Relaxed structures from a DFT study of interstitial H in amorphous In-Ga-Zn oxide (In:Ga:Zn = 1:3:2)

They can include metastable forms and reference structures, such as a clean host or a free molecule. Learned potentials proposed many of the starting structures, and made any amorphous part.

A periodic cell (Ga36HIn12O96Zn24, charge -1), relaxed in r2SCAN:
169
Lattice="12.8171 0 0 0 12.8171 0 0 0 12.8171" pbc="T T T"
O 2.823 3.377 0.024
O 12.759 0.495 0.086
Ga 3.32 10.293 0.165
O 12.521 10.771 0.429
O 4.941 9.446 0.538
O 3.019 12.099 0.467
Ga 0.011 5.157 0.69
O 11.722 6.631 0.652
Ga 2.907 5.101 0.784
O 6.343 7.058 0.767
Ga 9.778 0.56 0.906
Zn 4.476 7.591 0.9
O 12.607 3.292 0.956
O 6.025 12.194 0.994
In 0.31 8.86 1.09
Ga 9.388 9.088 1.189
Ga 4.335 2.708 1.281
Zn 7.783 3.315 1.622
O 2.357 9.552 1.571
Zn 6.264 10.307 1.581
O 8.336 1.319 1.664
O 9.019 7.312 1.673
Ga 12.552 12.135 1.716
O 4.305 4.505 1.808
O 1.435 5.461 1.784
O 11.052 9.123 2.017
Ga 6.684 0.687 2.055
O 8.137 10.125 2.051
Zn 2.752 0.112 2.183
O 6.055 2.463 2.288
Ga 7.318 7.004 2.314
O 10.81 12.622 2.259
Ga 0.165 2.369 2.545
O 0.801 0.635 2.6
O 3.845 6.997 2.588
In 10.95 6.971 2.605
O 3.502 1.779 2.655
O 8.882 4.28 2.889
O 11.709 5.07 2.913
O 0.449 7.79 2.876
O 6.543 5.481 3.067
O 4.977 10.435 3.102
O 11.227 2.233 3.218
Ga 3.149 10.143 3.204
O 0.1 11.021 3.257
Ga 2.219 7.414 3.355
Ga 4.628 5.484 3.453
Ga 10.521 3.88 3.574
Zn 0.664 5.144 3.697
O 6.145 0.355 3.79
O 7.244 8.159 3.776
O 2.743 11.837 3.798
O 0.992 3.249 3.893
Ga 8.212 9.723 3.901
Ga 10.864 0.564 3.981
In 11.515 9.677 4.057
Ga 5.682 2.168 4.246
Ga 7.682 4.656 4.277
O 2.307 5.893 4.428
O 10.506 7.776 4.418
O 2.636 8.888 4.392
Ga 5.52 11.562 4.426
O 4.492 3.68 4.527
Ga 0.962 12.164 4.543
In 2.76 2.49 4.575
O 9.693 10.548 4.635
O 7.259 2.954 4.886
O 9.375 0.719 5.003
O 7.148 10.822 4.961
O 12.139 0.081 5.191
O 4.913 6.234 5.157
O 10.165 4.035 5.362
Zn 6.51 7.283 5.356
O 1.839 0.905 5.51
O 0.01 5.778 5.718
O 7.77 5.779 5.672
O 4.719 1.335 5.829
Zn 11.634 7.38 5.899
O 12.44 9.162 5.876
Zn 1.623 9.208 6.004
In 8.932 2.427 6.125
O 4.739 11.194 6.053
In 8.742 11.872 6.082
Ga 1.817 5.969 6.206
O 1.389 11.158 6.173
In 4.703 4.735 6.538
In 3.139 12.398 6.485
Zn 6.148 10.078 6.745
Zn 12.767 1.095 6.798
O 2.545 4.316 6.774
In 11.642 4.513 6.853
O 2.146 7.566 6.995
O 6.682 8.297 6.974
O 7.729 0.969 7.174
Ga 5.922 1.618 7.199
Zn 8.873 5.684 7.153
O 11.378 2.451 7.306
Zn 12.396 10.553 7.321
O 10.654 6.497 7.429
O 5.964 3.427 7.492
O 7.592 10.986 7.639
O 10.314 11.227 7.639
O 9.047 3.646 7.843
O 1.353 1.787 8.094
O 4.688 5.953 8.223
Ga 1.699 3.567 8.302
O 12.596 12.482 8.321
O 0.179 4.606 8.461
In 6.25 7.211 8.636
Ga 2.973 8.033 8.593
H 4.503 8.585 8.573
Ga 8.964 10.276 8.585
O 3.019 12.35 8.571
O 12.214 9.047 8.653
Ga 10.346 2.702 8.846
Ga 10.967 7.779 8.834
O 5.675 0.945 8.871
Zn 7.16 3.972 8.883
O 7.865 5.817 8.857
O 2.141 9.652 8.902
Ga 1.354 0.265 9.228
O 9.265 8.599 9.198
Ga 10.91 12.238 9.184
In 7.738 0.62 9.386
O 9.964 1.008 9.388
Zn 4.075 0.769 9.793
O 2.779 3.794 9.777
Zn 3.986 5.326 9.945
O 2.584 6.77 9.866
O 8.861 11.564 9.928
Zn 9.433 5.591 10.015
Ga 3.076 10.876 9.97
O 7.667 2.624 10.206
O 11.208 6.567 10.206
Zn 0.44 9.779 10.155
O 10.422 3.891 10.287
Zn 12.38 4.798 10.307
O 11.552 11.077 10.459
O 1.411 11.59 10.537
O 6.351 7.69 10.638
O 2.374 1.188 10.722
O 5.614 4.718 10.83
O 4.507 11.961 10.857
O 0.177 2.856 10.977
Zn 8.301 8.433 10.971
Ga 2.035 2.959 11.237
O 3.5 9.581 11.275
O 7.131 0.168 11.424
Zn 5.469 9.208 11.449
Zn 6.207 2.988 11.521
Ga 1.756 7.013 11.469
Zn 9.067 3.031 11.563
O 8.823 6.613 11.566
Ga 8.13 11.478 11.636
O 0.751 5.421 11.777
O 0.722 8.5 11.825
O 7.318 9.894 11.841
In 6.881 5.916 11.964
Zn 10.703 7.194 11.99
Ga 11.052 10.758 12.136
Zn 1.589 12.702 12.11
Ga 5.409 0.009 12.187
O 10.072 9.126 12.261
Ga 12.118 2.124 12.387
O 5.082 1.817 12.568
O 10.299 1.912 12.563
O 7.671 3.954 12.642
O 3.233 6.584 12.561
O 9.611 11.818 12.72

A periodic cell (Ga36HIn12O96Zn24, charge -1), relaxed in HSE06:
169
Lattice="12.8171 0 0 0 12.8171 0 0 0 12.8171" pbc="T T T"
O 2.829 3.381 0.015
O 12.759 0.5 0.095
Ga 3.339 10.3 0.16
O 12.503 10.786 0.439
O 4.949 9.44 0.529
O 2.995 12.088 0.454
O 11.655 6.536 0.648
Ga 0.013 5.139 0.683
Ga 2.906 5.094 0.79
O 6.35 7.053 0.78
Ga 9.766 0.56 0.9
Zn 4.482 7.587 0.915
O 12.589 3.284 0.97
O 6.02 12.209 0.978
In 0.34 8.909 1.102
Ga 9.399 9.076 1.202
Ga 4.34 2.706 1.269
O 8.323 1.314 1.648
Zn 7.787 3.314 1.621
O 2.379 9.562 1.567
Zn 6.261 10.326 1.57
O 9.025 7.313 1.698
Ga 12.532 12.146 1.723
O 4.297 4.49 1.815
O 1.428 5.421 1.784
Ga 6.671 0.697 2.045
O 11.069 9.11 2.012
O 8.137 10.109 2.046
Zn 2.726 0.093 2.166
O 6.052 2.465 2.296
Ga 7.324 7.004 2.323
O 10.798 12.646 2.264
O 0.786 0.634 2.604
O 3.494 1.756 2.608
Ga 0.154 2.368 2.551
O 3.851 6.974 2.599
In 10.975 6.964 2.591
O 0.477 7.777 2.823
O 8.888 4.261 2.901
O 11.711 5.077 2.967
O 6.554 5.474 3.065
O 4.981 10.453 3.098
O 11.231 2.242 3.244
Ga 3.162 10.138 3.202
O 0.066 11.028 3.266
Ga 4.644 5.461 3.449
Ga 2.227 7.406 3.353
Ga 10.523 3.886 3.596
Zn 0.682 5.122 3.702
O 6.146 0.355 3.774
O 7.232 8.161 3.777
O 2.722 11.822 3.776
O 1.014 3.23 3.884
Ga 8.191 9.724 3.894
Ga 10.872 0.575 3.99
In 11.497 9.673 4.054
Ga 5.703 2.159 4.265
Ga 7.689 4.651 4.276
O 2.288 5.912 4.447
O 10.537 7.771 4.395
O 2.636 8.884 4.378
Ga 5.523 11.572 4.426
In 2.771 2.436 4.507
O 4.477 3.637 4.532
Ga 0.963 12.158 4.545
O 9.68 10.525 4.635
O 7.272 2.954 4.894
O 9.395 0.708 5.031
O 7.148 10.834 4.95
O 12.157 0.104 5.19
O 4.932 6.173 5.157
O 10.17 4.015 5.383
Zn 6.507 7.263 5.356
O 1.882 0.887 5.494
O 7.811 5.796 5.64
O 0.009 5.772 5.747
O 4.767 1.298 5.83
Zn 11.638 7.376 5.89
O 12.436 9.167 5.861
Zn 1.62 9.206 5.988
O 4.73 11.184 6.038
In 8.934 2.419 6.129
In 8.752 11.857 6.072
Ga 1.808 5.982 6.222
O 1.391 11.158 6.17
In 4.673 4.71 6.55
In 3.14 12.379 6.485
Zn 6.15 10.071 6.736
Zn 12.755 1.101 6.812
O 2.541 4.353 6.811
In 11.639 4.518 6.864
O 2.144 7.578 7.005
O 6.626 8.276 6.979
Zn 8.877 5.7 7.142
O 7.746 0.973 7.193
Ga 5.938 1.606 7.205
O 11.384 2.469 7.326
Zn 12.385 10.549 7.316
O 10.657 6.505 7.431
O 5.962 3.417 7.472
O 7.619 10.956 7.601
O 10.325 11.24 7.641
O 9.053 3.639 7.836
O 1.357 1.795 8.082
O 4.701 5.919 8.233
Ga 1.689 3.573 8.307
O 12.596 12.497 8.333
O 0.165 4.598 8.47
In 6.234 7.19 8.638
Ga 2.954 8.044 8.609
H 4.494 8.57 8.582
Ga 8.979 10.289 8.581
O 3.02 12.353 8.562
O 12.209 9.053 8.655
Zn 7.195 3.957 8.831
O 7.864 5.815 8.841
Ga 10.966 7.785 8.836
O 5.691 0.959 8.882
Ga 10.347 2.707 8.852
O 2.139 9.662 8.918
Ga 1.36 0.276 9.218
O 9.273 8.616 9.191
Ga 10.915 12.248 9.187
In 7.751 0.652 9.396
O 9.971 1.016 9.395
Zn 4.075 0.767 9.779
O 2.761 3.8 9.782
O 2.58 6.789 9.887
O 8.849 11.584 9.906
Zn 3.973 5.327 9.952
Zn 9.427 5.604 10.012
Ga 3.069 10.891 9.975
O 7.671 2.647 10.204
O 11.195 6.58 10.206
Zn 0.438 9.786 10.156
O 10.415 3.9 10.283
Zn 12.375 4.807 10.311
O 11.535 11.084 10.467
O 1.406 11.604 10.525
O 6.352 7.694 10.622
O 2.364 1.196 10.708
O 5.577 4.753 10.9
O 4.505 11.982 10.861
O 0.174 2.863 11.001
Zn 8.292 8.435 10.953
Ga 2.029 2.961 11.238
O 3.512 9.605 11.27
O 7.146 0.177 11.417
Zn 5.474 9.216 11.434
Zn 6.215 3.026 11.52
Ga 1.752 7.015 11.49
Zn 9.073 3.048 11.572
O 8.804 6.62 11.558
Ga 8.138 11.485 11.617
O 0.746 5.43 11.78
O 7.319 9.911 11.806
O 0.718 8.5 11.853
In 6.878 5.931 11.975
Zn 10.686 7.188 11.998
Ga 11.042 10.754 12.14
Zn 1.58 12.709 12.098
Ga 5.43 0.03 12.17
O 10.068 9.126 12.274
Ga 12.112 2.121 12.399
O 5.1 1.83 12.562
O 10.297 1.906 12.562
O 7.682 3.972 12.646
O 3.214 6.591 12.591
O 9.606 11.821 12.714

A periodic cell (Ga36HIn12O96Zn24, charge -1), relaxed in r2SCAN:
169
Lattice="12.8171 0 0 0 12.8171 0 0 0 12.8171" pbc="T T T"
O 12.758 0.491 0.039
Ga 3.369 10.303 0.034
O 5.047 9.505 0.282
O 2.914 12.063 0.348
O 12.65 10.852 0.376
O 11.477 6.338 0.544
Ga 2.896 5.098 0.75
Ga 12.807 5.11 0.65
O 6.241 7.056 0.833
Zn 4.412 7.699 0.884
Ga 9.767 0.588 0.964
O 12.583 3.259 0.988
Ga 9.238 9.179 1.02
O 5.952 12.182 1.018
Ga 4.331 2.702 1.229
In 0.388 9.063 1.249
O 2.517 9.494 1.506
Zn 6.357 10.269 1.496
O 8.9 7.412 1.607
O 8.29 1.277 1.714
Zn 7.752 3.273 1.712
O 4.326 4.507 1.739
O 1.412 5.414 1.748
Ga 12.546 12.199 1.702
O 11.012 9.14 1.893
Zn 2.707 0.107 2.062
Ga 6.63 0.642 2.111
O 8.177 10.208 2.195
O 6.006 2.424 2.322
O 10.818 12.652 2.299
In 10.821 6.975 2.425
Ga 7.263 7.069 2.365
O 3.404 1.794 2.534
O 0.77 0.658 2.61
Ga 0.104 2.384 2.603
O 3.837 6.978 2.56
O 0.471 7.77 2.83
O 8.841 4.289 2.945
O 11.649 5.127 2.975
O 6.537 5.494 3.089
O 5.077 10.368 3.077
Ga 3.249 10.141 3.17
O 0.118 10.969 3.166
O 11.176 2.248 3.311
Ga 4.644 5.48 3.432
Ga 2.237 7.419 3.35
Ga 10.49 3.92 3.631
Zn 0.619 5.192 3.668
O 2.738 11.826 3.66
O 6.095 0.333 3.846
O 0.952 3.294 3.916
O 7.258 8.158 3.861
Ga 10.81 0.549 4.044
Ga 8.263 9.715 3.971
In 11.474 9.663 3.977
Ga 5.686 2.171 4.312
Ga 7.659 4.713 4.346
O 10.485 7.765 4.29
O 2.637 8.913 4.349
O 2.258 5.917 4.435
In 2.758 2.514 4.451
O 4.478 3.724 4.504
Ga 5.631 11.454 4.459
Ga 0.987 12.16 4.48
O 9.75 10.538 4.715
O 7.227 3.002 4.953
O 7.226 10.802 5.048
O 9.357 0.669 5.125
O 4.883 6.314 5.145
O 12.153 0.047 5.167
O 1.873 0.918 5.377
O 10.095 4.074 5.416
Zn 6.468 7.408 5.472
O 12.787 5.773 5.741
O 7.668 5.817 5.767
Zn 11.565 7.348 5.784
O 12.397 9.154 5.837
O 4.704 1.437 5.892
Zn 1.585 9.262 5.933
O 4.696 11.201 6.006
O 1.426 11.186 6.111
In 8.908 2.417 6.167
Ga 1.752 6.011 6.206
In 8.711 11.783 6.21
In 3.164 12.475 6.391
In 4.694 4.897 6.572
Zn 12.643 1.057 6.803
O 2.583 4.457 6.874
In 11.6 4.505 6.888
O 2.141 7.632 6.978
O 6.556 8.422 7.092
O 7.614 1.101 7.245
Zn 8.854 5.705 7.196
Zn 12.13 10.529 7.248
Ga 5.842 1.767 7.306
O 11.278 2.434 7.334
Zn 5.705 10.135 7.254
O 10.653 6.513 7.383
O 5.804 3.587 7.656
O 10.181 11.14 7.661
O 7.344 11.208 7.818
O 8.985 3.673 7.88
O 1.326 1.739 8.002
Ga 1.694 3.522 8.275
O 4.646 6.379 8.273
O 12.499 12.424 8.276
Ga 3.296 7.754 8.408
O 0.17 4.552 8.458
O 3.988 9.481 8.543
O 3.026 12.288 8.479
O 12.351 9.047 8.669
Ga 11.011 7.806 8.76
Ga 8.369 10.085 8.834
Ga 10.234 2.665 8.885
Zn 7.194 3.985 8.946
O 7.858 5.848 8.906
In 6.469 7.396 8.873
O 5.582 1.058 8.972
Ga 1.321 0.132 9.075
O 9.362 8.565 9.143
Ga 10.736 12.117 9.175
In 7.646 0.494 9.367
O 9.844 0.94 9.356
Zn 3.975 0.699 9.807
O 2.783 3.751 9.758
O 2.566 6.829 9.83
Ga 3.314 10.733 9.804
O 6.942 9.208 9.917
Zn 3.959 5.338 9.981
O 8.907 11.419 10.04
O 7.647 2.558 10.228
Zn 9.446 5.658 10.173
O 11.229 6.583 10.154
O 10.373 3.882 10.309
Zn 12.363 4.776 10.297
Zn 0.248 9.836 10.267
O 1.534 11.31 10.29
O 11.645 11.25 10.533
O 2.223 1.067 10.641
O 5.581 4.701 10.837
H 5.537 7.331 10.765
O 4.494 11.869 10.854
O 0.154 2.891 11.003
Zn 8.561 8.466 11.078
Ga 2.015 2.874 11.199
Zn 5.386 8.997 11.204
O 3.322 9.441 11.206
O 7.104 12.792 11.41
Zn 6.149 2.919 11.452
O 8.523 6.62 11.518
Ga 1.768 7.056 11.452
Zn 9.023 3.009 11.592
O 0.733 5.483 11.743
Ga 8.194 11.376 11.757
Zn 11.469 7.488 11.853
O 0.527 8.423 11.859
Zn 1.442 12.486 11.94
In 6.797 5.767 12.171
O 10.334 9.089 12.151
Ga 11.1 10.799 12.172
Ga 5.394 12.766 12.183
Ga 12.097 2.123 12.398
O 5.043 1.76 12.517
O 7.843 9.742 12.488
O 10.275 1.934 12.612
O 3.208 6.614 12.555
O 7.591 3.85 12.707
O 2.839 3.383 12.759
O 9.693 11.855 12.771

A periodic cell (Ga36HIn12O96Zn24, charge -1), relaxed in HSE06:
169
Lattice="12.8171 0 0 0 12.8171 0 0 0 12.8171" pbc="T T T"
O 12.742 0.472 0.029
Ga 3.375 10.296 0.035
O 5.046 9.49 0.283
O 2.896 12.043 0.331
O 12.637 10.844 0.401
O 11.47 6.322 0.549
Ga 12.799 5.099 0.65
Ga 2.889 5.089 0.753
O 6.242 7.039 0.842
Zn 4.412 7.683 0.895
Ga 9.757 0.587 0.97
O 12.569 3.252 0.982
Ga 9.242 9.16 1.009
O 5.94 12.194 1.014
Ga 4.338 2.7 1.217
In 0.397 9.056 1.239
O 2.519 9.486 1.498
Zn 6.348 10.281 1.488
O 8.901 7.402 1.613
O 8.274 1.264 1.709
Zn 7.745 3.262 1.72
O 1.403 5.387 1.743
Ga 12.528 12.194 1.716
O 4.308 4.492 1.751
O 11.018 9.12 1.892
Zn 2.683 0.09 2.038
Ga 6.609 0.653 2.108
O 8.178 10.183 2.17
O 5.999 2.427 2.333
O 10.806 12.667 2.311
In 10.821 6.968 2.418
Ga 7.266 7.056 2.369
O 3.389 1.779 2.477
O 0.755 0.664 2.59
Ga 0.084 2.382 2.593
O 3.84 6.955 2.573
O 0.498 7.767 2.801
O 8.838 4.267 2.959
O 11.638 5.128 2.984
O 6.542 5.481 3.093
O 5.07 10.371 3.067
Ga 3.247 10.133 3.16
O 0.087 10.988 3.193
O 11.169 2.253 3.314
Ga 4.653 5.454 3.43
Ga 2.246 7.415 3.354
Ga 10.488 3.921 3.641
O 2.714 11.806 3.622
Zn 0.617 5.184 3.663
O 6.06 0.336 3.831
O 0.951 3.285 3.892
O 7.249 8.155 3.851
Ga 8.25 9.71 3.946
In 11.474 9.646 3.967
Ga 10.82 0.563 4.057
Ga 7.659 4.691 4.349
O 10.517 7.75 4.275
O 2.646 8.91 4.343
Ga 5.693 2.153 4.356
In 2.749 2.49 4.365
O 2.235 5.928 4.447
Ga 5.626 11.455 4.445
O 4.46 3.672 4.511
Ga 0.998 12.164 4.49
O 9.746 10.489 4.711
O 7.237 2.988 4.975
O 7.241 10.839 4.987
O 4.896 6.246 5.147
O 12.182 0.096 5.168
O 9.379 0.656 5.16
O 1.946 0.906 5.337
O 10.11 4.043 5.426
Zn 6.47 7.372 5.458
O 7.716 5.826 5.732
O 12.779 5.76 5.76
Zn 11.575 7.349 5.785
O 12.406 9.159 5.82
O 4.766 1.396 5.941
Zn 1.595 9.276 5.924
O 4.684 11.18 5.978
O 1.447 11.202 6.112
In 8.92 2.407 6.19
Ga 1.737 6.022 6.213
In 8.741 11.739 6.191
In 3.19 12.479 6.393
In 4.656 4.875 6.594
Zn 12.609 1.062 6.839
O 2.57 4.487 6.901
In 11.587 4.511 6.898
O 2.133 7.636 6.984
O 6.502 8.372 7.085
Zn 8.854 5.726 7.192
Zn 5.696 10.104 7.218
Zn 12.112 10.517 7.24
O 7.648 1.124 7.315
Ga 5.872 1.767 7.348
O 11.271 2.451 7.36
O 10.654 6.529 7.389
O 10.226 11.191 7.64
O 5.81 3.596 7.653
O 7.365 11.13 7.724
O 9.003 3.689 7.883
O 1.335 1.749 7.98
Ga 1.681 3.529 8.275
O 4.619 6.37 8.28
O 12.513 12.45 8.309
Ga 3.279 7.753 8.415
O 0.149 4.54 8.462
O 3.965 9.481 8.545
O 3.044 12.306 8.474
O 12.349 9.046 8.659
Ga 11.003 7.822 8.764
Ga 8.323 10.084 8.844
Ga 10.239 2.684 8.907
Zn 7.216 3.998 8.924
O 7.854 5.869 8.896
In 6.437 7.382 8.873
O 5.619 1.1 9.031
Ga 1.342 0.152 9.067
O 9.368 8.603 9.149
Ga 10.748 12.136 9.173
In 7.689 0.572 9.426
O 9.877 0.964 9.404
Zn 3.99 0.693 9.806
O 2.764 3.758 9.757
O 2.558 6.846 9.847
Ga 3.318 10.741 9.804
O 6.924 9.196 9.899
Zn 3.947 5.341 9.991
O 8.862 11.455 10.003
O 7.678 2.608 10.246
Zn 9.443 5.683 10.166
O 11.219 6.607 10.155
Zn 0.241 9.853 10.249
O 10.374 3.905 10.321
Zn 12.355 4.779 10.3
O 1.54 11.316 10.272
O 11.614 11.229 10.533
O 2.221 1.074 10.629
H 5.534 7.324 10.743
O 5.567 4.725 10.873
O 4.51 11.877 10.856
O 0.154 2.887 11.017
Zn 8.561 8.471 11.067
Ga 2.009 2.877 11.195
Zn 5.379 9.008 11.196
O 3.335 9.459 11.203
O 7.128 0 11.434
Zn 6.162 2.948 11.457
O 8.505 6.628 11.51
Ga 1.758 7.05 11.464
Zn 9.045 3.049 11.628
O 0.715 5.489 11.746
Ga 8.21 11.389 11.744
Zn 11.474 7.485 11.865
O 0.529 8.422 11.871
Zn 1.44 12.49 11.926
In 6.801 5.774 12.177
O 10.337 9.09 12.164
Ga 11.103 10.796 12.184
Ga 5.414 12.781 12.176
Ga 12.094 2.107 12.4
O 5.059 1.771 12.51
O 7.854 9.756 12.46
O 10.275 1.933 12.628
O 3.191 6.609 12.57
O 2.845 3.389 12.743
O 7.599 3.873 12.723
O 9.701 11.864 12.762

A periodic cell (Ga36HIn12O96Zn24, charge -1), relaxed in r2SCAN:
169
Lattice="12.8171 0 0 0 12.8171 0 0 0 12.8171" pbc="T T T"
Ga 3.27 10.262 0.071
O 4.929 9.486 0.394
O 12.543 10.728 0.446
O 2.783 12 0.385
Ga 2.864 5.067 0.715
Ga 12.741 5.132 0.664
O 11.722 6.684 0.656
O 6.311 7.094 0.814
Ga 9.736 0.611 0.94
O 12.593 3.252 0.893
Zn 4.441 7.652 0.882
O 5.992 12.297 0.975
In 0.309 8.822 1.153
Ga 9.374 9.069 1.187
Ga 4.408 2.786 1.353
O 2.395 9.457 1.544
Zn 6.216 10.39 1.48
Zn 7.743 3.378 1.647
O 8.309 1.378 1.722
O 1.389 5.467 1.687
O 8.971 7.303 1.695
Ga 12.539 12.125 1.709
O 4.218 4.562 1.849
O 11.038 9.095 2.04
O 8.094 10.096 1.995
Zn 2.705 0.117 2.059
Ga 6.622 0.771 2.083
O 10.801 12.642 2.263
O 6.073 2.565 2.449
Ga 7.262 7.037 2.372
O 0.766 0.661 2.506
Ga 0.109 2.374 2.508
O 3.452 1.782 2.558
In 10.883 6.95 2.61
O 3.886 7.103 2.625
O 11.648 5.031 2.784
O 0.471 7.759 2.945
O 8.817 4.332 2.962
O 6.477 5.527 3.145
O 5.001 10.42 3.071
O 11.19 2.247 3.239
Ga 3.174 10.135 3.174
O 0.1 11.018 3.255
Ga 2.259 7.472 3.412
Zn 0.64 5.175 3.535
Ga 4.549 5.535 3.496
Ga 10.475 3.894 3.573
O 2.728 11.84 3.685
O 6.028 0.401 3.805
O 0.957 3.28 3.823
O 7.263 8.174 3.844
Ga 8.208 9.763 3.849
Ga 10.878 0.559 3.989
In 11.576 9.628 4.087
O 2.364 5.806 4.294
Ga 5.713 2.188 4.381
In 2.74 2.517 4.438
Ga 7.624 4.715 4.357
O 2.649 8.944 4.448
Ga 5.552 11.529 4.423
O 10.612 7.712 4.467
Ga 1.016 12.135 4.54
O 4.478 3.68 4.57
O 9.742 10.49 4.61
O 7.235 10.961 4.814
O 9.4 0.718 5.043
O 7.239 3.033 5.056
O 12.179 0.075 5.172
O 4.856 6.254 5.235
O 1.89 0.93 5.404
O 10.135 4.079 5.366
Zn 6.417 7.399 5.413
O 12.798 5.629 5.558
O 7.675 5.848 5.768
Zn 11.838 7.366 5.889
O 12.551 9.18 5.915
O 4.761 1.391 5.974
Ga 1.774 5.749 6.033
O 4.745 11.237 6.038
In 8.771 11.817 6.02
In 8.975 2.429 6.164
Zn 1.82 9.27 6.198
O 1.464 11.242 6.215
In 3.226 12.542 6.467
In 4.694 4.737 6.578
Zn 12.778 1.065 6.777
O 2.578 4.229 6.759
In 11.642 4.476 6.827
O 1.919 7.312 6.881
Zn 8.984 5.806 7.073
O 6.356 8.375 7.063
Zn 5.853 10.213 7.246
O 7.743 1.098 7.29
O 11.376 2.412 7.285
Zn 12.414 10.587 7.307
Ga 5.907 1.645 7.381
O 10.768 6.533 7.411
O 7.652 10.935 7.536
O 5.826 3.482 7.727
O 10.372 11.23 7.652
O 9.147 3.707 7.857
O 1.427 1.702 8.01
O 4.476 6.251 8.25
O 2.929 9.319 8.164
Ga 1.725 3.479 8.284
Ga 2.979 7.505 8.343
O 12.613 12.471 8.324
O 0.2 4.526 8.419
Ga 8.988 10.303 8.562
O 3.149 12.315 8.578
In 6.336 7.182 8.676
O 12.367 9.073 8.708
Zn 7.32 3.998 8.817
O 7.947 5.862 8.798
Ga 11.066 7.821 8.816
Ga 10.417 2.722 8.871
O 5.702 0.755 8.963
Ga 1.436 0.171 9.15
O 9.351 8.63 9.168
O 5.247 10.498 9.227
Ga 10.933 12.249 9.201
H 5.616 11.391 9.325
In 7.82 0.709 9.452
O 10.037 1.042 9.452
Ga 3.212 10.559 9.482
O 2.791 3.722 9.769
O 2.481 6.694 9.889
O 8.888 11.587 9.911
Zn 9.491 5.636 10.006
Zn 4.177 0.424 10.133
Zn 3.933 5.301 10.068
O 7.701 2.725 10.225
O 11.264 6.606 10.186
O 10.463 3.929 10.302
Zn 12.416 4.773 10.271
Zn 0.281 9.789 10.349
O 1.525 11.302 10.254
O 11.567 11.14 10.541
O 6.379 7.75 10.628
O 2.267 1.024 10.702
O 5.637 4.857 10.817
O 0.18 2.819 10.935
Zn 8.349 8.505 10.948
O 3.511 9.718 11.124
Ga 2.039 2.826 11.209
Zn 5.503 9.406 11.239
O 7.276 0.279 11.485
Zn 6.247 3.146 11.524
O 8.859 6.679 11.529
Ga 1.694 6.99 11.498
Zn 9.086 3.11 11.612
Ga 8.165 11.529 11.644
O 0.685 5.419 11.768
O 7.353 9.948 11.812
O 0.715 8.504 11.86
Zn 1.403 12.434 11.926
In 6.915 6.028 11.999
Zn 10.748 7.24 11.963
Ga 5.451 0.204 12.135
Ga 11.032 10.804 12.213
Ga 12.103 2.067 12.331
O 10.081 9.152 12.268
O 3.215 6.584 12.536
O 10.277 1.943 12.582
O 7.722 4.084 12.677
O 12.655 0.388 12.781
O 5.348 2.018 12.758
O 2.87 3.364 12.754
O 9.608 11.848 12.773
